Relaxed surfaces of ErPt2 (Fd-3m)

Miller indices refer to the conventional cell with roughly a = 7.6 Å. A slab's termination, or an adsorbate's site, needn't be the most stable one. Unless it was free, the lattice is the bulk crystal's, which may come from another functional.

A (311) slab (16 Er and 32 Pt atoms), relaxed in RPBE with the first 33 atoms held:
48
Lattice="5.453 0 0 0 18.0855 0 0 0 24.5806" pbc="T T F"
Pt 4.09 3.695 6.732
Er 1.363 7.722 7.418
Er 4.09 16.892 7.399
Pt 4.09 6.145 7.549
Pt 2.784 1.527 7.645
Pt 5.396 1.527 7.645
Pt 1.363 14.801 7.62
Er 1.363 4.248 7.651
Pt 0.077 10.769 7.671
Pt 2.649 10.769 7.671
Er 4.09 13.425 7.832
Pt 4.09 8.666 8.709
Pt 1.363 17.608 8.704
Er 4.09 3.699 9.587
Er 1.363 12.742 9.587
Pt 1.363 2.055 9.878
Pt 0 6.577 9.878
Pt 2.726 6.577 9.878
Pt 4.09 11.098 9.878
Pt 0 15.619 9.878
Pt 2.726 15.619 9.878
Er 4.09 0.411 10.168
Er 1.363 9.454 10.168
Pt 1.363 4.521 11.04
Pt 4.09 13.564 11.04
Er 4.09 8.632 11.912
Er 1.363 17.674 11.912
Pt 0 2.466 12.203
Pt 2.726 2.466 12.203
Pt 1.363 6.988 12.203
Pt 0 11.509 12.203
Pt 2.726 11.509 12.203
Pt 4.09 16.03 12.203
Er 4.09 5.355 12.454
Er 1.363 14.326 12.493
Pt 4.09 0.48 13.38
Pt 1.363 9.418 13.369
Er 1.363 4.662 14.229
Pt 2.805 7.318 14.406
Pt 5.375 7.318 14.406
Er 4.09 13.846 14.442
Pt 0.058 16.558 14.434
Pt 2.668 16.558 14.434
Pt 4.09 3.3 14.45
Pt 1.363 11.936 14.537
Er 1.363 1.19 14.682
Er 4.09 10.36 14.664
Pt 1.363 14.389 15.347

A (311) slab with O added as an adsorbate (16 Er, 1 O and 32 Pt atoms), relaxed in RPBE with the first 33 atoms held:
49
Lattice="5.453 0 0 0 18.0855 0 0 0 24.5806" pbc="T T F"
Pt 4.09 3.695 6.732
Er 1.363 7.722 7.418
Er 4.09 16.892 7.399
Pt 4.09 6.145 7.549
Pt 2.784 1.527 7.645
Pt 5.396 1.527 7.645
Pt 1.363 14.801 7.62
Er 1.363 4.248 7.651
Pt 0.077 10.769 7.671
Pt 2.649 10.769 7.671
Er 4.09 13.425 7.832
Pt 4.09 8.666 8.709
Pt 1.363 17.608 8.704
Er 4.09 3.699 9.587
Er 1.363 12.742 9.587
Pt 1.363 2.055 9.878
Pt 0 6.577 9.878
Pt 2.726 6.577 9.878
Pt 4.09 11.098 9.878
Pt 0 15.619 9.878
Pt 2.726 15.619 9.878
Er 4.09 0.411 10.168
Er 1.363 9.454 10.168
Pt 1.363 4.521 11.04
Pt 4.09 13.564 11.04
Er 4.09 8.632 11.912
Er 1.363 17.674 11.912
Pt 0 2.466 12.203
Pt 2.726 2.466 12.203
Pt 1.363 6.988 12.203
Pt 0 11.509 12.203
Pt 2.726 11.509 12.203
Pt 4.09 16.03 12.203
Er 4.09 5.369 12.492
Er 1.363 14.327 12.51
Pt 4.09 0.455 13.351
Pt 1.363 9.425 13.355
Pt 4.09 3.397 14.398
Pt 2.805 7.373 14.4
Pt 5.375 7.373 14.4
Pt 0.049 16.502 14.432
Pt 2.678 16.502 14.432
Er 1.363 4.6 14.526
Pt 1.363 11.926 14.542
Er 4.09 13.821 14.465
Er 4.09 10.331 14.676
Er 1.363 1.223 14.766
Pt 1.363 14.365 15.387
O 1.363 2.975 15.791

A (311) slab (16 Er and 32 Pt atoms), relaxed in RPBE with the first 33 atoms held:
48
Lattice="5.453 0 0 0 18.0855 0 0 0 24.5806" pbc="T T F"
Pt 4.09 3.695 6.732
Er 1.363 7.722 7.418
Er 4.09 16.892 7.399
Pt 4.09 6.145 7.549
Pt 2.784 1.527 7.645
Pt 5.396 1.527 7.645
Pt 1.363 14.801 7.62
Er 1.363 4.248 7.651
Pt 0.077 10.769 7.671
Pt 2.649 10.769 7.671
Er 4.09 13.425 7.832
Pt 4.09 8.666 8.709
Pt 1.363 17.608 8.704
Er 4.09 3.699 9.587
Er 1.363 12.742 9.587
Pt 1.363 2.055 9.878
Pt 0 6.577 9.878
Pt 2.726 6.577 9.878
Pt 4.09 11.098 9.878
Pt 0 15.619 9.878
Pt 2.726 15.619 9.878
Er 4.09 0.411 10.168
Er 1.363 9.454 10.168
Pt 1.363 4.521 11.04
Pt 4.09 13.564 11.04
Er 4.09 8.632 11.912
Er 1.363 17.674 11.912
Pt 0 2.466 12.203
Pt 2.726 2.466 12.203
Pt 1.363 6.988 12.203
Pt 0 11.509 12.203
Pt 2.726 11.509 12.203
Pt 4.09 16.03 12.203
Er 4.074 5.357 12.457
Er 1.366 14.323 12.497
Pt 4.091 0.48 13.384
Pt 1.403 9.416 13.371
Er 1.351 4.65 14.225
Pt 4.076 3.294 14.449
Pt 2.726 7.251 14.442
Pt 5.295 7.385 14.363
Pt 0.06 16.557 14.435
Pt 2.672 16.556 14.437
Pt 1.364 11.935 14.537
Er 4.093 13.857 14.457
Er 1.371 1.179 14.687
Er 4.139 10.359 14.662
Pt 1.366 14.388 15.351
